Relaxed structures from a DFT study of O2 on S's site in free-standing monolayer 1T-HfS2

They can include metastable forms and reference structures, such as a clean host or a free molecule. Learned potentials proposed many of the starting structures, and made any amorphous part.

A slab (Hf36O2S71, charge -1, net moment 1 μB), relaxed in HSE06:
109
Lattice="21.8967 0 0 -10.9484 18.9631 0 0 0 19" pbc="T T F"
S 7.322 4.208 7.939
S 10.952 4.186 7.918
S 14.593 4.198 7.898
S 18.232 4.224 7.869
S 9.12 7.378 7.885
S 12.78 7.371 7.875
S 16.435 7.388 7.899
S 10.943 10.536 7.884
S 14.624 10.546 7.92
S 7.266 10.553 7.933
S 12.791 13.677 7.938
S 12.752 1.009 7.992
S 16.429 1.013 7.965
S 20.139 0.955 8.019
S 0.119 4.206 8.02
S -1.786 7.391 7.968
S 1.84 7.371 8.035
S 5.418 7.358 7.969
S 3.617 10.548 8.011
S -3.621 10.575 7.995
S 0.012 10.557 8.039
S 5.446 13.717 8.009
S 9.11 13.752 7.966
S 3.636 16.834 8.037
S 7.309 16.845 8.032
S 1.908 1.006 8.091
S 9.067 0.993 8.064
S 3.533 4.129 8.144
S -1.823 13.735 8.091
S 1.807 13.706 8.059
S -5.45 13.775 8.065
S -0.033 16.834 8.09
S 10.965 17.001 8.142
S 5.349 0.958 8.249
S -3.68 16.874 8.179
S -7.278 17.014 8.248
Hf -1.75 3.117 9.3
Hf 16.454 3.157 9.32
Hf -3.631 6.296 9.322
Hf 7.289 6.324 9.34
Hf 10.952 6.317 9.312
Hf 14.611 6.314 9.312
Hf 9.117 9.485 9.312
Hf 12.779 9.481 9.312
Hf 10.941 12.649 9.338
Hf 14.616 -0.001 9.433
Hf 18.313 0.026 9.422
Hf 5.469 3.164 9.386
Hf 9.122 3.152 9.393
Hf 12.783 3.151 9.357
Hf 0.01 6.251 9.424
Hf -5.461 9.478 9.359
Hf -1.814 9.466 9.436
Hf 5.456 9.47 9.389
Hf -7.293 12.648 9.395
Hf 7.3 12.664 9.386
Hf 12.768 15.805 9.384
Hf 10.931 -0.002 9.478
Hf 3.624 6.247 9.476
Hf 1.82 9.454 9.48
Hf -0.005 12.642 9.507
Hf 3.649 12.643 9.467
Hf -3.657 12.658 9.48
Hf 1.822 15.807 9.506
Hf 5.496 15.821 9.478
Hf 9.176 15.861 9.472
Hf 7.226 0.026 9.62
Hf -1.855 15.82 9.583
Hf -5.533 15.853 9.62
Hf 0.156 0.201 9.833
Hf 1.728 2.925 9.834
Hf 3.409 0.138 10.002
O -0.243 2.248 10.26
S 10.95 8.427 10.743
O 1.736 1.104 10.819
S 14.615 2.145 10.801
S 10.973 2.151 10.842
S 18.256 2.159 10.794
S -1.866 5.233 10.796
S 5.54 5.335 10.847
S 9.146 5.304 10.777
S 12.778 5.288 10.759
S 16.417 5.27 10.757
S -3.675 8.394 10.804
S 7.324 8.436 10.782
S 14.582 8.413 10.76
S -5.5 11.545 10.844
S 5.5 11.575 10.844
S 9.129 11.563 10.78
S 12.751 11.551 10.777
S 10.922 14.658 10.844
S 7.366 2.193 10.909
S -0.019 8.414 10.877
S 3.672 8.431 10.876
S -1.839 11.564 10.904
S 1.836 11.582 10.912
S -7.34 14.649 10.908
S 3.662 14.744 10.911
S 7.308 14.728 10.873
S 1.839 17.936 10.902
S 5.477 17.933 10.874
S 1.781 5.279 10.963
S -3.655 14.712 10.987
S 0.017 14.739 10.959
S -1.794 17.933 10.987
S 9.091 17.94 10.96
S 3.96 2.388 11.131
S -9.212 17.5 11.13
S -5.471 17.907 11.121

A slab (Hf36O2S71, net moment 2 μB), relaxed in HSE06:
109
Lattice="21.8967 0 0 -10.9484 18.9631 0 0 0 19" pbc="T T F"
S 7.312 4.214 7.929
S 10.951 4.19 7.898
S 14.6 4.195 7.888
S 18.242 4.218 7.883
S 9.113 7.384 7.882
S 12.778 7.372 7.86
S 16.441 7.383 7.889
S 10.935 10.539 7.882
S 14.621 10.545 7.899
S 12.781 13.684 7.928
S 9.065 0.995 8.033
S 12.762 1.01 7.972
S 16.442 1.01 7.972
S 20.147 0.953 8.05
S -1.777 7.379 7.975
S 5.408 7.362 7.985
S 0.02 10.549 8.037
S 3.618 10.546 8.028
S -3.616 10.566 7.973
S 7.259 10.557 7.95
S 5.449 13.717 8.027
S -5.453 13.775 8.033
S 9.101 13.758 7.982
S 3.647 16.832 8.035
S 1.899 1.011 8.107
S 0.125 4.2 8.051
S 1.84 7.367 8.057
S -1.816 13.729 8.06
S 1.816 13.7 8.054
S -0.024 16.832 8.06
S 7.312 16.847 8.053
S -3.683 16.876 8.141
S 5.334 0.962 8.238
S 3.517 4.13 8.164
S -7.289 17.024 8.236
S 10.956 17.014 8.161
Hf -1.747 3.116 9.335
Hf 12.784 3.152 9.339
Hf 16.454 3.158 9.324
Hf -3.631 6.295 9.326
Hf 7.29 6.325 9.339
Hf 10.952 6.318 9.298
Hf 14.61 6.314 9.297
Hf -5.461 9.477 9.34
Hf 9.117 9.486 9.318
Hf 12.778 9.481 9.298
Hf 10.94 12.648 9.337
Hf 10.931 -0.002 9.445
Hf 14.615 -0.001 9.427
Hf 18.31 0.025 9.446
Hf 5.469 3.168 9.382
Hf 9.124 3.153 9.366
Hf 0.01 6.254 9.45
Hf -1.815 9.467 9.428
Hf 5.458 9.471 9.411
Hf -7.292 12.646 9.366
Hf -3.656 12.658 9.445
Hf 7.3 12.662 9.408
Hf 12.764 15.804 9.38
Hf 3.626 6.25 9.5
Hf 1.821 9.455 9.496
Hf -0.004 12.641 9.493
Hf 3.649 12.642 9.481
Hf -1.852 15.818 9.542
Hf 1.823 15.807 9.492
Hf 5.495 15.819 9.494
Hf 9.173 15.859 9.495
Hf 7.228 0.023 9.589
Hf -5.53 15.853 9.587
Hf 0.157 0.2 9.864
Hf 1.731 2.925 9.864
Hf 3.415 0.135 10.008
O -0.239 2.245 10.292
S 12.779 5.285 10.743
S 10.957 8.423 10.736
S 14.585 8.414 10.744
O 1.746 1.099 10.838
S 10.97 2.146 10.817
S 14.607 2.145 10.794
S 18.248 2.16 10.813
S -1.871 5.239 10.815
S 9.15 5.296 10.765
S 16.411 5.273 10.755
S -3.678 8.402 10.796
S 7.331 8.429 10.792
S -5.497 11.551 10.817
S 9.139 11.561 10.79
S 12.761 11.552 10.764
S 7.371 2.184 10.888
S 5.55 5.326 10.854
S -0.025 8.419 10.888
S 3.672 8.431 10.898
S -1.845 11.57 10.885
S 1.828 11.587 10.918
S 5.498 11.576 10.864
S -7.33 14.65 10.887
S 0.009 14.744 10.937
S 3.653 14.748 10.917
S 7.309 14.729 10.894
S 10.935 14.655 10.85
S 1.832 17.937 10.884
S 5.47 17.935 10.886
S 1.785 5.277 10.99
S -3.651 14.712 10.951
S -1.793 17.929 10.952
S 9.095 17.938 10.986
S 3.978 2.377 11.14
S -9.194 17.49 11.138
S -5.456 17.898 11.099

A slab (Hf36O2S71, charge +2), relaxed in rev-vdW-DF2:
109
Lattice="21.7761 0 0 -10.888 18.8586 0 0 0 19" pbc="T T F"
S -9.694 18.73 7.524
S 11.238 16.914 8.223
S 0.043 4.228 8.295
S 1.838 7.342 8.349
S 19.837 0.997 8.363
S 3.552 4.109 8.448
S 18.149 4.163 8.409
S 5.468 7.315 8.408
S -1.869 7.352 8.361
S -3.649 10.483 8.445
S -0.013 10.493 8.394
S 3.649 10.483 8.391
S 7.28 10.473 8.421
S 1.809 13.649 8.431
S 5.452 13.644 8.43
S 5.398 0.994 8.55
S 9.061 1.047 8.529
S 16.307 1.043 8.498
S 12.693 1.056 8.528
S 7.229 4.159 8.502
S 10.875 4.181 8.519
S 14.512 4.182 8.501
S 9.073 7.326 8.485
S 12.694 7.335 8.494
S 16.313 7.324 8.458
S 10.894 10.499 8.477
S 14.514 10.476 8.476
S -5.431 13.628 8.501
S -1.822 13.639 8.468
S 9.084 13.741 8.508
S 12.732 13.67 8.515
S 7.293 16.746 8.518
S -3.617 16.768 8.526
S -0.004 16.787 8.501
S 3.611 16.804 8.473
S -7.176 16.755 8.557
O 1.956 0.598 8.856
Hf -0.048 6.343 9.713
Hf -0.033 0.173 9.82
Hf -1.76 3.126 9.772
Hf 3.653 6.313 9.796
Hf 1.809 9.44 9.808
Hf 7.242 12.523 9.843
Hf 3.618 12.571 9.845
Hf 18.112 0.017 9.938
Hf 5.418 3.127 9.94
Hf 16.342 3.149 9.923
Hf 7.262 6.275 9.931
Hf 10.887 6.286 9.945
Hf 14.515 6.284 9.936
Hf 18.139 6.266 9.87
Hf -1.821 9.443 9.858
Hf 5.437 9.427 9.864
Hf 9.087 9.426 9.925
Hf 12.702 9.428 9.939
Hf 16.34 9.409 9.921
Hf -7.234 12.529 9.926
Hf -3.607 12.55 9.921
Hf 0.009 12.569 9.867
Hf 10.903 12.589 9.912
Hf 1.792 15.717 9.925
Hf 5.36 15.732 9.875
Hf 7.296 0 9.981
Hf 10.897 0.009 9.985
Hf 14.504 0.026 9.986
Hf 9.064 3.146 9.976
Hf 12.698 3.153 9.974
Hf 1.726 3.297 9.955
Hf -5.362 15.671 9.984
Hf -1.791 15.708 9.952
Hf -8.929 15.694 10.05
Hf 8.882 15.665 10.112
Hf -7.182 18.771 10.082
O 0.045 2.107 10.439
S -1.754 5.191 11.237
S 3.474 2.098 11.325
S 18.255 2.134 11.329
S 5.379 5.25 11.331
S 1.748 5.264 11.304
S 0.015 8.347 11.251
S -3.597 8.356 11.324
S 3.606 8.358 11.277
S 7.231 8.395 11.339
S -1.783 11.494 11.338
S 1.828 11.499 11.296
S 5.443 11.525 11.307
S 9.058 11.552 11.336
S 3.635 14.643 11.343
S 10.89 14.751 11.322
S 9.18 17.896 11.311
S 7.212 2.106 11.411
S 10.878 2.105 11.424
S 14.547 2.116 11.409
S 16.368 5.242 11.36
S 9.049 5.253 11.398
S 12.704 5.255 11.402
S 10.878 8.399 11.385
S 14.524 8.386 11.377
S -5.427 11.506 11.375
S 12.695 11.544 11.377
S -7.202 14.635 11.441
S -3.578 14.627 11.416
S 0.025 14.633 11.372
S 7.182 14.636 11.428
S -9.182 17.833 11.374
S -1.812 17.798 11.424
S 1.814 17.793 11.41
S 5.449 17.797 11.385
S -5.411 17.773 11.476

A slab (Hf36O2S71, charge +1, net moment 1 μB), relaxed in rev-vdW-DF2:
109
Lattice="21.7761 0 0 -10.888 18.8586 0 0 0 19" pbc="T T F"
S 1.469 0.247 7.695
S 19.821 0.965 8.133
S 0.03 4.307 8.108
S 5.522 1.103 8.155
S 18.165 4.177 8.234
S 3.667 4.3 8.239
S -7.239 16.626 8.205
S 10.838 16.701 8.229
S 12.697 1.046 8.346
S 16.273 1.04 8.295
S 9.098 1.057 8.303
O 2.382 1.605 8.304
S 7.28 4.236 8.304
S 10.907 4.207 8.339
S 14.525 4.192 8.327
S 16.339 7.334 8.337
S -1.824 7.373 8.301
S 1.851 7.393 8.324
S 12.691 13.587 8.336
S -3.622 16.738 8.306
S 7.21 16.712 8.307
S 12.709 7.341 8.366
S 5.463 7.372 8.366
S 9.086 7.353 8.374
S -3.628 10.479 8.373
S 0.005 10.491 8.385
S 3.636 10.488 8.402
S 7.259 10.472 8.398
S 10.89 10.47 8.387
S 14.52 10.467 8.371
S -5.438 13.593 8.355
S -1.816 13.611 8.38
S 1.809 13.614 8.4
S 5.427 13.6 8.389
S 9.061 13.576 8.354
S 3.606 16.749 8.37
S -0.003 16.754 8.362
Hf 3.503 0.079 9.306
Hf -1.692 3.069 9.538
Hf 1.796 3.171 9.594
Hf 7.213 0.004 9.707
Hf 21.67 0.014 9.689
Hf 16.369 3.137 9.735
Hf 5.418 3.156 9.695
Hf -3.596 6.247 9.733
Hf 0.007 6.299 9.681
Hf 9.051 15.702 9.733
Hf 12.695 15.716 9.719
Hf 7.212 18.855 9.686
Hf 10.863 0.008 9.792
Hf 14.495 -0.001 9.809
Hf 9.063 3.142 9.752
Hf 12.709 3.14 9.791
Hf 3.641 6.302 9.78
Hf 7.263 6.286 9.806
Hf 10.896 6.281 9.814
Hf 14.536 6.275 9.787
Hf -5.432 9.416 9.815
Hf -1.818 9.433 9.819
Hf 1.813 9.436 9.839
Hf 9.078 9.426 9.848
Hf 12.712 9.425 9.833
Hf -7.25 12.574 9.801
Hf -3.644 12.584 9.826
Hf -0.013 12.576 9.848
Hf 7.252 12.568 9.841
Hf 10.89 12.569 9.826
Hf -1.833 15.726 9.806
Hf 1.796 15.718 9.835
Hf 5.422 15.707 9.818
Hf -5.464 15.759 9.777
Hf 5.448 9.434 9.857
Hf 3.619 12.572 9.858
O 0.096 2.036 10.135
S 3.564 2.066 11.037
S -5.595 17.923 11.025
S -9.073 17.956 11.009
S 18.279 2.106 11.102
S -1.751 5.106 11.095
S 1.785 5.164 11.14
S 7.216 2.099 11.159
S 10.876 2.108 11.23
S 14.557 2.112 11.222
S 5.432 5.207 11.214
S 9.074 5.22 11.242
S 12.724 5.23 11.248
S 16.381 5.209 11.204
S -3.616 8.322 11.235
S -0.005 8.325 11.23
S -7.295 14.71 11.212
S -3.661 14.691 11.249
S 7.27 14.685 11.249
S 10.893 14.721 11.207
S -1.868 17.844 11.213
S 5.455 17.831 11.225
S 9.061 17.83 11.155
S 3.624 8.363 11.279
S 7.266 8.367 11.288
S 10.901 8.37 11.282
S 14.535 8.358 11.262
S -5.455 11.518 11.268
S -1.829 11.511 11.281
S 1.802 11.521 11.301
S 5.445 11.529 11.305
S 9.082 11.534 11.288
S 12.71 11.532 11.27
S -0.027 14.683 11.28
S 3.62 14.68 11.29
S 1.795 17.83 11.261

A slab (Hf36O2S71), relaxed in rev-vdW-DF2:
109
Lattice="21.7761 0 0 -10.888 18.8586 0 0 0 19" pbc="T T F"
S 1.363 1.311 7.519
S 19.8 1.045 8.137
S -0.077 4.331 8.139
S 16.271 1.061 8.341
S 3.672 4.121 8.267
S 18.125 4.204 8.297
S 5.449 7.317 8.33
S -1.857 7.38 8.341
S 1.82 7.356 8.303
S 9.09 13.623 8.328
S 7.242 16.748 8.302
S 10.971 16.759 8.262
S 12.676 1.049 8.429
S 7.249 4.146 8.415
S 10.876 4.178 8.427
S 14.495 4.2 8.394
S 9.077 7.323 8.381
S 12.698 7.336 8.407
S 16.312 7.349 8.394
S -3.644 10.5 8.429
S -0.016 10.493 8.393
S 3.626 10.483 8.359
S 7.26 10.475 8.352
S 10.899 10.479 8.381
S 14.522 10.494 8.427
S 1.801 13.628 8.409
S 5.437 13.62 8.358
S 12.737 13.65 8.414
S 3.607 16.769 8.392
S 5.396 0.964 8.531
S 9.059 1.034 8.465
S -5.439 13.639 8.465
S -1.824 13.632 8.456
S -7.21 16.848 8.53
S -3.628 16.762 8.496
S -0.015 16.766 8.456
O 2.109 0.881 9.027
Hf 0.055 0.137 9.49
Hf 1.722 3.028 9.496
Hf -1.744 3.103 9.649
Hf 18.171 0.012 9.716
Hf 3.603 6.244 9.724
Hf 0.003 6.26 9.717
Hf 9.097 15.761 9.721
Hf 14.537 0.007 9.849
Hf 16.353 3.146 9.785
Hf 7.24 6.272 9.806
Hf 18.155 6.267 9.785
Hf -1.811 9.409 9.85
Hf 1.812 9.418 9.803
Hf 5.439 9.417 9.794
Hf 9.067 9.432 9.812
Hf 3.637 12.568 9.822
Hf 7.267 12.584 9.793
Hf 10.89 12.595 9.806
Hf 5.453 15.724 9.802
Hf 7.299 0.004 9.932
Hf 10.912 -0.001 9.91
Hf 5.406 3.116 9.876
Hf 12.707 3.145 9.875
Hf 9.066 3.153 9.895
Hf 10.883 6.29 9.852
Hf 14.522 6.283 9.854
Hf 12.697 9.432 9.852
Hf 16.332 9.425 9.875
Hf -3.617 12.552 9.91
Hf 0.007 12.565 9.871
Hf 14.506 12.574 9.895
Hf -5.427 15.679 9.931
Hf -1.803 15.709 9.93
Hf 1.825 15.713 9.87
Hf -9.069 15.759 9.873
O -0.006 2.096 10.249
Hf -7.167 18.804 10.172
S 1.764 5.079 11.073
S 9.189 17.935 11.07
S 18.243 2.109 11.168
S -1.779 5.149 11.168
S 5.393 5.259 11.245
S 0.011 8.337 11.237
S 3.621 8.319 11.215
S 5.462 11.514 11.248
S 7.309 14.707 11.213
S 10.845 14.702 11.243
S 5.489 17.824 11.236
S 7.237 2.119 11.348
S 10.894 2.109 11.339
S 14.557 2.107 11.286
S 3.502 2.207 11.288
S 12.7 5.249 11.308
S 16.358 5.224 11.263
S 9.048 5.262 11.302
S -3.62 8.341 11.286
S 7.243 8.379 11.251
S 10.868 8.393 11.289
S 14.507 8.378 11.308
S -5.452 11.513 11.339
S -1.8 11.504 11.327
S 1.84 11.497 11.28
S 9.068 11.54 11.25
S 12.669 11.535 11.301
S -7.291 14.675 11.347
S 0.031 14.65 11.34
S 3.667 14.661 11.279
S 1.84 17.808 11.326
S -9.236 17.865 11.284
S -3.617 14.651 11.378
S -1.794 17.809 11.378
S -5.371 17.768 11.481

A slab (Hf36O2S71, charge -1, net moment 1 μB), relaxed in r2SCAN+rVV10:
109
Lattice="21.7999 0 0 -10.8999 18.8793 0 0 0 19" pbc="T T F"
S 7.288 4.198 7.947
S 10.902 4.172 7.918
S 14.53 4.177 7.892
S 18.149 4.206 7.861
S 12.719 7.341 7.876
S 9.075 7.351 7.904
S 16.363 7.354 7.891
S 10.888 10.492 7.904
S 14.554 10.499 7.917
S 12.725 13.616 7.948
S 20.051 0.947 8.016
S 9.029 0.995 8.05
S 12.701 1.005 7.983
S 16.361 1.005 7.964
S 0.122 4.188 8.016
S 1.837 7.34 8.045
S 5.397 7.331 7.992
S -1.773 7.354 7.962
S -3.603 10.524 7.982
S 0.02 10.506 8.038
S 3.608 10.5 8.032
S 7.233 10.509 7.965
S -5.43 13.709 8.05
S 5.428 13.652 8.033
S 9.067 13.687 7.994
S 3.628 16.755 8.039
S 7.279 16.765 8.047
S 1.891 1.005 8.088
S 1.808 13.64 8.061
S -1.81 13.669 8.074
S -0.025 16.759 8.074
S 5.325 0.964 8.235
S 3.521 4.116 8.15
S -3.664 16.799 8.155
S -7.256 16.932 8.235
S 10.912 16.918 8.152
Hf -1.748 3.107 9.289
Hf 16.38 3.143 9.32
Hf -3.615 6.269 9.319
Hf 10.904 6.289 9.322
Hf 14.546 6.286 9.307
Hf 9.078 9.443 9.343
Hf 12.722 9.439 9.322
Hf 14.552 -0.002 9.433
Hf 18.233 0.026 9.428
Hf 9.081 3.139 9.396
Hf 12.726 3.137 9.354
Hf 5.449 3.151 9.392
Hf 0.011 6.223 9.427
Hf 7.259 6.296 9.365
Hf -5.437 9.437 9.354
Hf -1.806 9.424 9.431
Hf 5.435 9.428 9.424
Hf -7.261 12.592 9.396
Hf 7.27 12.605 9.425
Hf 10.894 12.592 9.367
Hf 12.712 15.732 9.394
Hf 10.883 -0.001 9.467
Hf 3.613 6.221 9.493
Hf 1.813 9.411 9.497
Hf -3.641 12.602 9.466
Hf -0.005 12.586 9.504
Hf 3.634 12.586 9.489
Hf 1.814 15.737 9.505
Hf 5.473 15.751 9.498
Hf 9.136 15.787 9.496
Hf 7.196 0.026 9.601
Hf -5.508 15.782 9.601
Hf -1.847 15.75 9.562
Hf 0.149 0.198 9.837
Hf 1.72 2.919 9.835
Hf 3.398 0.136 9.993
O -0.25 2.242 10.268
O 1.728 1.101 10.825
S 10.928 2.137 10.842
S 14.551 2.136 10.804
S 18.179 2.154 10.797
S -1.859 5.206 10.797
S 16.345 5.248 10.758
S 9.112 5.275 10.794
S 12.728 5.261 10.764
S -3.657 8.357 10.803
S 7.295 8.396 10.816
S 10.91 8.385 10.765
S 14.525 8.373 10.763
S -5.47 11.493 10.841
S 9.093 11.51 10.817
S 12.705 11.497 10.795
S 7.339 2.173 10.911
S 5.516 5.309 10.869
S -0.025 8.374 10.886
S 3.65 8.391 10.904
S -1.834 11.513 10.9
S 1.82 11.532 10.928
S 5.471 11.525 10.88
S -7.295 14.584 10.912
S 10.877 14.594 10.871
S 3.639 14.683 10.928
S 7.275 14.669 10.905
S 1.829 17.858 10.901
S 5.451 17.861 10.887
S 1.77 5.25 10.975
S -3.637 14.648 10.973
S 0.011 14.677 10.954
S -1.788 17.851 10.973
S 9.055 17.869 10.977
S 3.949 2.371 11.138
S -9.162 17.421 11.139
S -5.444 17.827 11.107

A slab (Hf36O2S71, charge -1, net moment 1 μB), relaxed in rev-vdW-DF2:
109
Lattice="21.7761 0 0 -10.888 18.8586 0 0 0 19" pbc="T T F"
S 18.13 4.2 7.845
S 12.705 7.333 7.848
S 7.279 4.191 7.926
S 10.889 4.163 7.894
S 14.513 4.17 7.869
S -1.767 7.348 7.95
S 9.062 7.343 7.877
S 16.347 7.348 7.869
S 7.22 10.5 7.942
S 10.875 10.483 7.878
S 14.541 10.491 7.894
S 12.712 13.602 7.927
S 20.038 0.942 8.018
S 9.016 0.988 8.037
S 12.686 0.998 7.968
S 16.344 1 7.951
S 0.13 4.177 8.017
S 1.834 7.335 8.036
S 5.385 7.323 7.973
S -3.595 10.517 7.967
S 0.022 10.497 8.029
S 3.6 10.49 8.019
S 5.418 13.639 8.02
S -5.421 13.7 8.037
S 9.053 13.677 7.975
S 3.623 16.734 8.03
S 7.268 16.746 8.038
S 1.889 1.005 8.111
S 3.504 4.109 8.144
S 1.804 13.626 8.053
S -1.806 13.657 8.067
S -0.027 16.737 8.067
S -3.658 16.78 8.149
S 10.896 16.913 8.146
S 5.313 0.952 8.229
S -7.242 16.924 8.23
Hf -1.752 3.107 9.294
Hf 12.709 3.134 9.345
Hf 16.358 3.14 9.313
Hf -3.614 6.265 9.312
Hf 10.891 6.283 9.305
Hf 14.528 6.28 9.293
Hf -5.433 9.429 9.345
Hf 9.068 9.433 9.327
Hf 12.707 9.429 9.305
Hf 14.535 -0.002 9.433
Hf 18.211 0.026 9.432
Hf 5.44 3.147 9.378
Hf 9.069 3.135 9.389
Hf 0.01 6.218 9.431
Hf 7.25 6.288 9.356
Hf -1.804 9.415 9.432
Hf 5.429 9.418 9.417
Hf -7.254 12.58 9.389
Hf 7.262 12.591 9.418
Hf 10.882 12.579 9.357
Hf 12.698 15.717 9.38
Hf 10.87 -0.001 9.467
Hf 3.612 6.216 9.495
Hf 1.811 9.401 9.501
Hf -3.637 12.589 9.467
Hf -0.006 12.572 9.51
Hf 3.63 12.572 9.491
Hf 1.812 15.72 9.51
Hf 5.467 15.733 9.503
Hf 9.125 15.766 9.498
Hf 7.188 0.027 9.607
Hf -1.846 15.734 9.572
Hf -5.503 15.763 9.608
Hf 0.146 0.193 9.866
Hf 1.721 2.921 9.865
Hf 3.4 0.133 10.017
O -0.256 2.243 10.301
S 10.917 2.139 10.849
S 14.532 2.138 10.811
S 18.15 2.156 10.81
S -1.865 5.206 10.81
S 16.322 5.245 10.761
S 9.104 5.272 10.795
S 12.712 5.259 10.763
S -3.658 8.347 10.81
S 7.291 8.388 10.817
S 10.899 8.376 10.761
S 14.505 8.363 10.763
S -5.467 11.477 10.849
S 9.084 11.494 10.818
S 12.689 11.481 10.795
O 1.729 1.098 10.869
S 7.333 2.176 10.921
S 5.516 5.305 10.875
S -0.028 8.367 10.901
S 3.651 8.385 10.916
S -1.835 11.499 10.915
S 1.819 11.52 10.944
S 5.468 11.511 10.889
S -7.291 14.563 10.921
S 7.266 14.647 10.917
S 10.866 14.572 10.877
S 3.635 14.666 10.944
S 1.826 17.841 10.916
S 5.443 17.842 10.902
S 1.771 5.258 10.995
S -3.634 14.628 10.991
S 0.012 14.66 10.973
S -1.783 17.835 10.992
S 9.035 17.84 10.997
S -5.431 17.803 11.129
S 3.959 2.377 11.154
S -9.152 17.386 11.155

A slab (Hf36O2S71, charge -2), relaxed in rev-vdW-DF2:
109
Lattice="21.7761 0 0 -10.888 18.8586 0 0 0 19" pbc="T T F"
S 18.129 4.201 7.838
S 12.703 7.334 7.835
S 16.344 0.997 7.949
S 7.276 4.192 7.936
S 10.886 4.16 7.889
S 14.513 4.168 7.86
S 9.054 7.343 7.876
S 16.349 7.349 7.861
S 7.214 10.502 7.948
S 10.87 10.489 7.876
S 14.543 10.494 7.89
S 12.711 13.605 7.935
S 20.034 0.942 8.015
S 9.017 0.989 8.037
S 12.687 0.995 7.965
S 0.129 4.182 8.016
S -1.764 7.349 7.951
S 1.837 7.334 8.046
S 5.382 7.322 7.984
S -3.591 10.517 7.968
S 0.024 10.495 8.034
S 3.601 10.488 8.027
S 5.419 13.638 8.026
S -5.421 13.697 8.039
S 9.052 13.678 7.983
S 3.625 16.733 8.031
S 7.271 16.744 8.043
S 1.888 1.005 8.107
S 1.806 13.625 8.055
S -1.805 13.654 8.067
S -0.026 16.737 8.066
S -3.659 16.78 8.148
S 5.317 0.961 8.229
S 3.508 4.114 8.153
S -7.247 16.916 8.23
S 10.895 16.907 8.152
Hf -1.756 3.11 9.289
Hf 12.704 3.136 9.339
Hf 16.355 3.142 9.307
Hf -3.616 6.267 9.309
Hf 10.887 6.284 9.292
Hf 14.525 6.282 9.281
Hf -5.437 9.431 9.34
Hf 9.069 9.432 9.327
Hf 12.704 9.432 9.292
Hf 14.533 -0.001 9.433
Hf 18.209 0.027 9.433
Hf 5.433 3.143 9.396
Hf 9.063 3.136 9.392
Hf 0.01 6.22 9.436
Hf 7.249 6.283 9.368
Hf -1.807 9.416 9.436
Hf 5.433 9.417 9.43
Hf -7.258 12.585 9.393
Hf 7.265 12.59 9.429
Hf 10.884 12.582 9.367
Hf 12.696 15.723 9.395
Hf 10.866 0.001 9.465
Hf 3.617 6.216 9.51
Hf 1.811 9.4 9.509
Hf -3.641 12.591 9.468
Hf -0.007 12.573 9.511
Hf 3.63 12.572 9.494
Hf 1.811 15.721 9.51
Hf 5.468 15.733 9.506
Hf 9.128 15.765 9.508
Hf 7.183 0.029 9.605
Hf -1.849 15.735 9.568
Hf -5.507 15.767 9.605
Hf 0.142 0.197 9.859
Hf 1.718 2.924 9.857
Hf 3.394 0.136 10.011
O -0.262 2.248 10.297
S 10.923 2.138 10.847
S 14.533 2.139 10.805
S 18.148 2.157 10.806
S -1.868 5.206 10.807
S 16.319 5.246 10.752
S 9.112 5.272 10.795
S 12.713 5.26 10.751
S -3.66 8.346 10.807
S 7.297 8.39 10.821
S 10.904 8.372 10.752
S 14.503 8.361 10.752
S -5.464 11.473 10.848
S 9.085 11.488 10.821
S 12.692 11.474 10.795
O 1.719 1.105 10.859
S 7.341 2.169 10.927
S 5.519 5.309 10.888
S -0.028 8.365 10.907
S 3.65 8.386 10.927
S -1.833 11.499 10.917
S 1.818 11.521 10.948
S 5.467 11.511 10.897
S -7.282 14.559 10.928
S 7.265 14.648 10.925
S 10.864 14.568 10.887
S 3.634 14.667 10.947
S 1.828 17.84 10.915
S 5.443 17.843 10.904
S 1.767 5.252 11.004
S -3.631 14.628 10.991
S 0.013 14.661 10.972
S -1.78 17.832 10.99
S 9.037 17.846 11.002
S -5.429 17.802 11.128
S 3.96 2.367 11.165
S -9.144 17.392 11.163
